Relaxed crystal structures

BiGa7Ti8F48 (P-1), relaxed in r2SCAN+U:
{"group": "P-1", "cell": {"a": 10.129, "b": 10.164, "c": 10.871, "alpha": 62.51, "beta": 62.32, "gamma": 60.31}, "sites": [["Bi", "1a", 0, 0, 0], ["Ga", "1b", 0, 0, 0.5], ["Ga", "1c", 0, 0.5, 0], ["Ga", "1d", 0.5, 0, 0], ["Ga", "1e", 0.5, 0.5, 0], ["Ga", "1f", 0.5, 0, 0.5], ["Ga", "1g", 0, 0.5, 0.5], ["Ga", "1h", 0.5, 0.5, 0.5], ["Ti", "2i", 0.2499, 0.25, 0.2502], ["Ti", "2i", 0.2568, 0.7416, 0.7429], ["Ti", "2i", 0.2581, 0.7417, 0.257], ["Ti", "2i", 0.2588, 0.2564, 0.7431], ["F", "2i", 0.0594, 0.8635, 0.857], ["F", "2i", 0.0677, 0.3781, 0.3802], ["F", "2i", 0.0687, 0.3701, 0.8851], ["F", "2i", 0.0713, 0.8783, 0.3762], ["F", "2i", 0.1233, 0.3264, 0.6241], ["F", "2i", 0.1231, 0.3298, 0.1212], ["F", "2i", 0.1319, 0.8206, 0.6083], ["F", "2i", 0.1356, 0.7811, 0.1428], ["F", "2i", 0.1738, 0.0712, 0.3779], ["F", "2i", 0.1788, 0.5631, 0.8743], ["F", "2i", 0.1812, 0.5601, 0.3892], ["F", "2i", 0.2196, 0.0587, 0.856], ["F", "2i", 0.3156, 0.4487, 0.6208], ["F", "2i", 0.3232, 0.9313, 0.117], ["F", "2i", 0.326, 0.4292, 0.1237], ["F", "2i", 0.3275, 0.9264, 0.6253], ["F", "2i", 0.3715, 0.6749, 0.8843], ["F", "2i", 0.3745, 0.1699, 0.381], ["F", "2i", 0.3818, 0.1802, 0.8754], ["F", "2i", 0.3837, 0.6837, 0.3799], ["F", "2i", 0.4326, 0.1191, 0.1223], ["F", "2i", 0.4383, 0.6175, 0.1239], ["F", "2i", 0.4399, 0.1328, 0.6081], ["F", "2i", 0.4486, 0.6165, 0.6202]]}

Ga7Ti8IrF48 (P-1), relaxed in r2SCAN+U:
{"group": "P-1", "cell": {"a": 10.045, "b": 10.07, "c": 10.741, "alpha": 62.7, "beta": 62.44, "gamma": 60.55}, "sites": [["Ga", "1a", 0, 0, 0], ["Ga", "1b", 0, 0, 0.5], ["Ga", "1c", 0, 0.5, 0], ["Ga", "1d", 0.5, 0, 0], ["Ga", "1e", 0.5, 0.5, 0], ["Ga", "1f", 0.5, 0, 0.5], ["Ga", "1g", 0, 0.5, 0.5], ["Ti", "2i", 0.2483, 0.249, 0.7514], ["Ti", "2i", 0.2493, 0.7513, 0.7512], ["Ti", "2i", 0.2488, 0.7517, 0.249], ["Ti", "2i", 0.2501, 0.25, 0.2497], ["Ir", "1h", 0.5, 0.5, 0.5], ["F", "2i", 0.0572, 0.8808, 0.8775], ["F", "2i", 0.0608, 0.3755, 0.8836], ["F", "2i", 0.0628, 0.3795, 0.3787], ["F", "2i", 0.0638, 0.8762, 0.3778], ["F", "2i", 0.1192, 0.8179, 0.1207], ["F", "2i", 0.1252, 0.3207, 0.6208], ["F", "2i", 0.1253, 0.824, 0.617], ["F", "2i", 0.1259, 0.3242, 0.119], ["F", "2i", 0.1772, 0.5671, 0.381], ["F", "2i", 0.1783, 0.0657, 0.3771], ["F", "2i", 0.1783, 0.5685, 0.8762], ["F", "2i", 0.1836, 0.0586, 0.8773], ["F", "2i", 0.3023, 0.4451, 0.633], ["F", "2i", 0.3203, 0.9339, 0.6243], ["F", "2i", 0.3214, 0.4346, 0.1222], ["F", "2i", 0.3219, 0.9351, 0.1185], ["F", "2i", 0.3736, 0.1783, 0.8797], ["F", "2i", 0.3749, 0.1752, 0.3802], ["F", "2i", 0.3748, 0.6772, 0.8842], ["F", "2i", 0.3779, 0.698, 0.3715], ["F", "2i", 0.4341, 0.6247, 0.1223], ["F", "2i", 0.4368, 0.1252, 0.617], ["F", "2i", 0.4378, 0.1211, 0.1207], ["F", "2i", 0.4471, 0.6222, 0.6307]]}

Ga7Ti8AsF48 (P-1), relaxed in r2SCAN+U:
{"group": "P-1", "cell": {"a": 10.069, "b": 10.184, "c": 10.767, "alpha": 90.09, "beta": 117.75, "gamma": 119.52}, "sites": [["Ga", "1a", 0, 0, 0], ["Ga", "1b", 0, 0, 0.5], ["Ga", "1c", 0, 0.5, 0], ["Ga", "1d", 0.5, 0, 0], ["Ga", "1e", 0.5, 0.5, 0], ["Ga", "1f", 0.5, 0, 0.5], ["Ga", "1g", 0, 0.5, 0.5], ["Ti", "2i", 0.0001, 0.7501, 0.25], ["Ti", "2i", 0.0065, 0.7533, 0.753], ["Ti", "2i", 0.4993, 0.7529, 0.753], ["Ti", "2i", 0.4999, 0.2462, 0.7529], ["As", "1h", 0.5, 0.5, 0.5], ["F", "2i", 0.0513, 0.375, 0.1183], ["F", "2i", 0.0523, 0.4335, 0.8758], ["F", "2i", 0.0533, 0.876, 0.1176], ["F", "2i", 0.0526, 0.934, 0.3756], ["F", "2i", 0.0544, 0.3772, 0.6187], ["F", "2i", 0.0553, 0.8767, 0.6186], ["F", "2i", 0.0568, 0.435, 0.3783], ["F", "2i", 0.0611, 0.9386, 0.8807], ["F", "2i", 0.2399, 0.3028, 0.3694], ["F", "2i", 0.2455, 0.6754, 0.1159], ["F", "2i", 0.2454, 0.6773, 0.6234], ["F", "2i", 0.2472, 0.1743, 0.1229], ["F", "2i", 0.2466, 0.1736, 0.6197], ["F", "2i", 0.2536, 0.3272, 0.879], ["F", "2i", 0.254, 0.8269, 0.3779], ["F", "2i", 0.2575, 0.8195, 0.8792], ["F", "2i", 0.4283, 0.6264, 0.3709], ["F", "2i", 0.4344, 0.5598, 0.6326], ["F", "2i", 0.4369, 0.1194, 0.8817], ["F", "2i", 0.4411, 0.0575, 0.1236], ["F", "2i", 0.4448, 0.0633, 0.6247], ["F", "2i", 0.4482, 0.5677, 0.125], ["F", "2i", 0.4484, 0.6276, 0.8868], ["F", "2i", 0.4489, 0.1258, 0.3838]]}

Ga7Ti8RuF48 (P-1), relaxed in r2SCAN+U:
{"group": "P-1", "cell": {"a": 10.059, "b": 10.171, "c": 10.745, "alpha": 90.09, "beta": 117.89, "gamma": 119.45}, "sites": [["Ga", "1a", 0, 0, 0], ["Ga", "1b", 0, 0, 0.5], ["Ga", "1c", 0, 0.5, 0], ["Ga", "1d", 0.5, 0, 0], ["Ga", "1e", 0.5, 0.5, 0], ["Ga", "1f", 0.5, 0, 0.5], ["Ga", "1g", 0, 0.5, 0.5], ["Ti", "2i", 0.0001, 0.2499, 0.7501], ["Ti", "2i", 0.0027, 0.752, 0.7511], ["Ti", "2i", 0.4995, 0.7515, 0.7515], ["Ti", "2i", 0.4999, 0.2476, 0.7517], ["Ru", "1h", 0.5, 0.5, 0.5], ["F", "2i", 0.0534, 0.9351, 0.3752], ["F", "2i", 0.0535, 0.3761, 0.1176], ["F", "2i", 0.0536, 0.4348, 0.8757], ["F", "2i", 0.0542, 0.8759, 0.1175], ["F", "2i", 0.055, 0.3766, 0.6182], ["F", "2i", 0.0564, 0.4365, 0.3775], ["F", "2i", 0.0577, 0.8782, 0.6181], ["F", "2i", 0.0599, 0.9392, 0.8796], ["F", "2i", 0.2415, 0.3073, 0.3709], ["F", "2i", 0.2468, 0.6768, 0.1185], ["F", "2i", 0.2466, 0.6777, 0.6242], ["F", "2i", 0.2479, 0.1758, 0.1243], ["F", "2i", 0.2478, 0.1757, 0.6205], ["F", "2i", 0.2538, 0.3258, 0.8792], ["F", "2i", 0.254, 0.8258, 0.3783], ["F", "2i", 0.2552, 0.8216, 0.8778], ["F", "2i", 0.4343, 0.6236, 0.3718], ["F", "2i", 0.4367, 0.5615, 0.6281], ["F", "2i", 0.4411, 0.1223, 0.8824], ["F", "2i", 0.4429, 0.0599, 0.1238], ["F", "2i", 0.4452, 0.063, 0.6251], ["F", "2i", 0.4464, 0.6261, 0.8846], ["F", "2i", 0.4472, 0.566, 0.1249], ["F", "2i", 0.4475, 0.126, 0.3841]]}

Ga7Ti8RuF48 (P-1), relaxed in HSE06:
{"group": "P-1", "cell": {"a": 10.574, "b": 10.634, "c": 10.801, "alpha": 61.18, "beta": 61.04, "gamma": 60.26}, "sites": [["Ga", "1a", 0, 0, 0], ["Ga", "1b", 0, 0, 0.5], ["Ga", "1c", 0, 0.5, 0], ["Ga", "1d", 0.5, 0, 0], ["Ga", "1e", 0.5, 0.5, 0], ["Ga", "1f", 0.5, 0, 0.5], ["Ga", "1g", 0, 0.5, 0.5], ["Ti", "2i", 0.2481, 0.7517, 0.2483], ["Ti", "2i", 0.2482, 0.7519, 0.7517], ["Ti", "2i", 0.2487, 0.2479, 0.7516], ["Ti", "2i", 0.25, 0.25, 0.25], ["Ru", "1h", 0.5, 0.5, 0.5], ["F", "2i", 0.0896, 0.1574, 0.8769], ["F", "2i", 0.0947, 0.6545, 0.3716], ["F", "2i", 0.0959, 0.6538, 0.882], ["F", "2i", 0.0992, 0.1499, 0.3761], ["F", "2i", 0.111, 0.4135, 0.1312], ["F", "2i", 0.1108, 0.9166, 0.6314], ["F", "2i", 0.1126, 0.921, 0.1283], ["F", "2i", 0.1161, 0.4171, 0.6262], ["F", "2i", 0.1563, 0.3703, 0.3877], ["F", "2i", 0.1571, 0.8679, 0.3899], ["F", "2i", 0.1584, 0.3725, 0.8856], ["F", "2i", 0.162, 0.8736, 0.886], ["F", "2i", 0.3298, 0.6288, 0.6212], ["F", "2i", 0.3393, 0.1249, 0.6158], ["F", "2i", 0.342, 0.6333, 0.1086], ["F", "2i", 0.3442, 0.1303, 0.1118], ["F", "2i", 0.3813, 0.5802, 0.3679], ["F", "2i", 0.382, 0.08, 0.8767], ["F", "2i", 0.389, 0.086, 0.3688], ["F", "2i", 0.3887, 0.5853, 0.8687], ["F", "2i", 0.4002, 0.3506, 0.1236], ["F", "2i", 0.4034, 0.8464, 0.6196], ["F", "2i", 0.4031, 0.847, 0.1288], ["F", "2i", 0.4091, 0.3313, 0.6293]]}

Ga7RhTi8F48 (P-1), relaxed in r2SCAN+U:
{"group": "P-1", "cell": {"a": 10.02, "b": 10.099, "c": 10.731, "alpha": 62.74, "beta": 62.24, "gamma": 60.67}, "sites": [["Ga", "1a", 0, 0, 0], ["Ga", "1b", 0, 0, 0.5], ["Ga", "1c", 0, 0.5, 0], ["Ga", "1d", 0.5, 0, 0], ["Ga", "1e", 0.5, 0.5, 0], ["Ga", "1f", 0.5, 0, 0.5], ["Ga", "1g", 0, 0.5, 0.5], ["Rh", "1h", 0.5, 0.5, 0.5], ["Ti", "2i", 0.2492, 0.2507, 0.7501], ["Ti", "2i", 0.2493, 0.7508, 0.2492], ["Ti", "2i", 0.25, 0.25, 0.2499], ["Ti", "2i", 0.2508, 0.75, 0.7501], ["F", "2i", 0.0593, 0.8797, 0.3796], ["F", "2i", 0.0602, 0.8778, 0.8802], ["F", "2i", 0.0612, 0.3792, 0.3795], ["F", "2i", 0.0619, 0.3746, 0.8834], ["F", "2i", 0.1241, 0.3205, 0.622], ["F", "2i", 0.1242, 0.3252, 0.1182], ["F", "2i", 0.1242, 0.8225, 0.1213], ["F", "2i", 0.1268, 0.8234, 0.6169], ["F", "2i", 0.1802, 0.0621, 0.8759], ["F", "2i", 0.1798, 0.0671, 0.375], ["F", "2i", 0.1804, 0.5635, 0.3783], ["F", "2i", 0.1801, 0.5672, 0.8757], ["F", "2i", 0.3036, 0.4444, 0.6336], ["F", "2i", 0.3191, 0.9345, 0.6249], ["F", "2i", 0.32, 0.4331, 0.1248], ["F", "2i", 0.3196, 0.9376, 0.1214], ["F", "2i", 0.3711, 0.6904, 0.3759], ["F", "2i", 0.3729, 0.6774, 0.8848], ["F", "2i", 0.375, 0.1784, 0.878], ["F", "2i", 0.3762, 0.1744, 0.3813], ["F", "2i", 0.4363, 0.1257, 0.6176], ["F", "2i", 0.439, 0.1216, 0.1198], ["F", "2i", 0.4394, 0.6209, 0.1207], ["F", "2i", 0.4469, 0.6252, 0.6269]]}

Sc8Ga7RhF48 (R-3), no spin, relaxed in r2SCAN+U:
{"group": "R-3", "cell": {"a": 10.421, "c": 27.203}, "sites": [["Sc", "6c", 0, 0, 0.25], ["Sc", "18f", 0.0014, 0.5006, 0.7497], ["Ga", "3a", 0, 0, 0], ["Ga", "9d", 0.5, 0, 0.5], ["Ga", "9e", 0.5, 0, 0], ["Rh", "3b", 0, 0, 0.5], ["F", "18f", 0.0041, 0.3017, 0.8729], ["F", "18f", 0.0045, 0.3029, 0.3727], ["F", "18f", 0.0068, 0.8028, 0.374], ["F", "18f", 0.0075, 0.8044, 0.874], ["F", "18f", 0.0215, 0.8579, 0.542], ["F", "18f", 0.0285, 0.8689, 0.0402], ["F", "18f", 0.0378, 0.1729, 0.2931], ["F", "18f", 0.0383, 0.1734, 0.7928]]}

Sc8Ga7IrF48 (R-3), no spin, relaxed in r2SCAN+U:
{"group": "R-3", "cell": {"a": 10.427, "c": 27.235}, "sites": [["Sc", "6c", 0, 0, 0.25], ["Sc", "18f", 0.0024, 0.5011, 0.7495], ["Ga", "3a", 0, 0, 0], ["Ga", "9d", 0.5, 0, 0.5], ["Ga", "9e", 0.5, 0, 0], ["Ir", "3b", 0, 0, 0.5], ["F", "18f", 0.0034, 0.301, 0.8727], ["F", "18f", 0.0038, 0.3026, 0.3723], ["F", "18f", 0.007, 0.8024, 0.3742], ["F", "18f", 0.008, 0.8049, 0.8741], ["F", "18f", 0.0208, 0.8557, 0.5426], ["F", "18f", 0.0272, 0.8682, 0.0402], ["F", "18f", 0.0386, 0.1729, 0.293], ["F", "18f", 0.0391, 0.1735, 0.7928]]}

Ga7Ti8VF48 (P-1), relaxed in r2SCAN+U:
{"group": "P-1", "cell": {"a": 10.077, "b": 10.195, "c": 10.731, "alpha": 90.07, "beta": 117.99, "gamma": 119.4}, "sites": [["Ga", "1a", 0, 0, 0], ["Ga", "1b", 0, 0, 0.5], ["Ga", "1c", 0, 0.5, 0], ["Ga", "1d", 0.5, 0, 0], ["Ga", "1e", 0.5, 0.5, 0], ["Ga", "1f", 0.5, 0, 0.5], ["Ga", "1g", 0, 0.5, 0.5], ["Ti", "2i", 0, 0.2499, 0.7499], ["Ti", "2i", 0.0023, 0.7517, 0.7509], ["Ti", "2i", 0.4996, 0.2483, 0.7511], ["Ti", "2i", 0.5, 0.2485, 0.2488], ["V", "1h", 0.5, 0.5, 0.5], ["F", "2i", 0.0527, 0.3756, 0.117], ["F", "2i", 0.0531, 0.4346, 0.8755], ["F", "2i", 0.0532, 0.9351, 0.3752], ["F", "2i", 0.0545, 0.376, 0.6176], ["F", "2i", 0.0537, 0.4357, 0.3759], ["F", "2i", 0.054, 0.8758, 0.1174], ["F", "2i", 0.0568, 0.8778, 0.618], ["F", "2i", 0.0577, 0.9381, 0.8782], ["F", "2i", 0.2444, 0.3156, 0.3735], ["F", "2i", 0.2473, 0.1749, 0.1236], ["F", "2i", 0.2472, 0.1751, 0.6211], ["F", "2i", 0.2472, 0.6753, 0.1202], ["F", "2i", 0.2469, 0.6758, 0.6231], ["F", "2i", 0.2536, 0.3261, 0.8791], ["F", "2i", 0.2538, 0.8258, 0.3786], ["F", "2i", 0.255, 0.8234, 0.878], ["F", "2i", 0.4422, 0.6228, 0.3765], ["F", "2i", 0.4432, 0.1229, 0.8826], ["F", "2i", 0.4432, 0.5663, 0.6248], ["F", "2i", 0.4441, 0.0617, 0.1239], ["F", "2i", 0.4462, 0.064, 0.625], ["F", "2i", 0.4463, 0.1246, 0.3831], ["F", "2i", 0.4461, 0.6252, 0.8836], ["F", "2i", 0.4479, 0.5656, 0.1252]]}

InGa7Ti8F48 (P-1), relaxed in r2SCAN+U:
{"group": "P-1", "cell": {"a": 10.122, "b": 10.145, "c": 10.801, "alpha": 62.38, "beta": 62.2, "gamma": 60.34}, "sites": [["In", "1a", 0, 0, 0], ["Ga", "1b", 0, 0, 0.5], ["Ga", "1c", 0, 0.5, 0], ["Ga", "1d", 0.5, 0, 0], ["Ga", "1e", 0.5, 0.5, 0], ["Ga", "1f", 0.5, 0, 0.5], ["Ga", "1g", 0, 0.5, 0.5], ["Ga", "1h", 0.5, 0.5, 0.5], ["Ti", "2i", 0.2499, 0.2501, 0.2501], ["Ti", "2i", 0.2545, 0.2534, 0.7464], ["Ti", "2i", 0.2544, 0.7458, 0.2538], ["Ti", "2i", 0.2536, 0.7455, 0.7463], ["F", "2i", 0.0605, 0.8708, 0.8683], ["F", "2i", 0.0644, 0.3783, 0.38], ["F", "2i", 0.0657, 0.3754, 0.8818], ["F", "2i", 0.0682, 0.8782, 0.3782], ["F", "2i", 0.1244, 0.3266, 0.1183], ["F", "2i", 0.1249, 0.3246, 0.6227], ["F", "2i", 0.1272, 0.822, 0.6134], ["F", "2i", 0.1309, 0.8013, 0.1323], ["F", "2i", 0.1766, 0.0701, 0.3773], ["F", "2i", 0.178, 0.5676, 0.8748], ["F", "2i", 0.1794, 0.5618, 0.3825], ["F", "2i", 0.1992, 0.061, 0.8667], ["F", "2i", 0.3183, 0.4433, 0.6219], ["F", "2i", 0.3231, 0.4302, 0.1234], ["F", "2i", 0.323, 0.9341, 0.1204], ["F", "2i", 0.3257, 0.9268, 0.6248], ["F", "2i", 0.374, 0.1731, 0.383], ["F", "2i", 0.3749, 0.6755, 0.8829], ["F", "2i", 0.3778, 0.1789, 0.8768], ["F", "2i", 0.3791, 0.6819, 0.3793], ["F", "2i", 0.4358, 0.1203, 0.1213], ["F", "2i", 0.4364, 0.62, 0.122], ["F", "2i", 0.4386, 0.1261, 0.615], ["F", "2i", 0.4445, 0.6187, 0.62]]}

Ga7Ti8SbF48 (P-1), relaxed in r2SCAN+U:
{"group": "P-1", "cell": {"a": 10.132, "b": 10.165, "c": 10.849, "alpha": 62.43, "beta": 62.25, "gamma": 60.31}, "sites": [["Ga", "1a", 0, 0, 0], ["Ga", "1b", 0, 0, 0.5], ["Ga", "1c", 0, 0.5, 0], ["Ga", "1d", 0.5, 0, 0], ["Ga", "1e", 0.5, 0.5, 0], ["Ga", "1f", 0.5, 0, 0.5], ["Ga", "1g", 0, 0.5, 0.5], ["Ti", "2i", 0.2427, 0.2444, 0.7559], ["Ti", "2i", 0.2432, 0.7569, 0.2441], ["Ti", "2i", 0.244, 0.7571, 0.756], ["Ti", "2i", 0.2501, 0.2499, 0.2499], ["Sb", "1h", 0.5, 0.5, 0.5], ["F", "2i", 0.0528, 0.8826, 0.8798], ["F", "2i", 0.061, 0.3693, 0.8897], ["F", "2i", 0.0632, 0.8812, 0.3766], ["F", "2i", 0.0666, 0.3803, 0.3782], ["F", "2i", 0.1174, 0.8169, 0.1203], ["F", "2i", 0.1198, 0.3205, 0.6243], ["F", "2i", 0.1257, 0.3293, 0.1186], ["F", "2i", 0.1266, 0.8253, 0.6167], ["F", "2i", 0.1727, 0.5736, 0.8751], ["F", "2i", 0.175, 0.0702, 0.3768], ["F", "2i", 0.1764, 0.568, 0.3818], ["F", "2i", 0.1836, 0.0528, 0.8788], ["F", "2i", 0.2875, 0.441, 0.6402], ["F", "2i", 0.3196, 0.9391, 0.1129], ["F", "2i", 0.3218, 0.935, 0.6253], ["F", "2i", 0.3254, 0.4293, 0.122], ["F", "2i", 0.3665, 0.7122, 0.361], ["F", "2i", 0.3701, 0.6787, 0.8896], ["F", "2i", 0.3763, 0.1711, 0.3796], ["F", "2i", 0.3762, 0.174, 0.8763], ["F", "2i", 0.4289, 0.6221, 0.1233], ["F", "2i", 0.432, 0.1279, 0.616], ["F", "2i", 0.4331, 0.1219, 0.1198], ["F", "2i", 0.4403, 0.634, 0.6391]]}
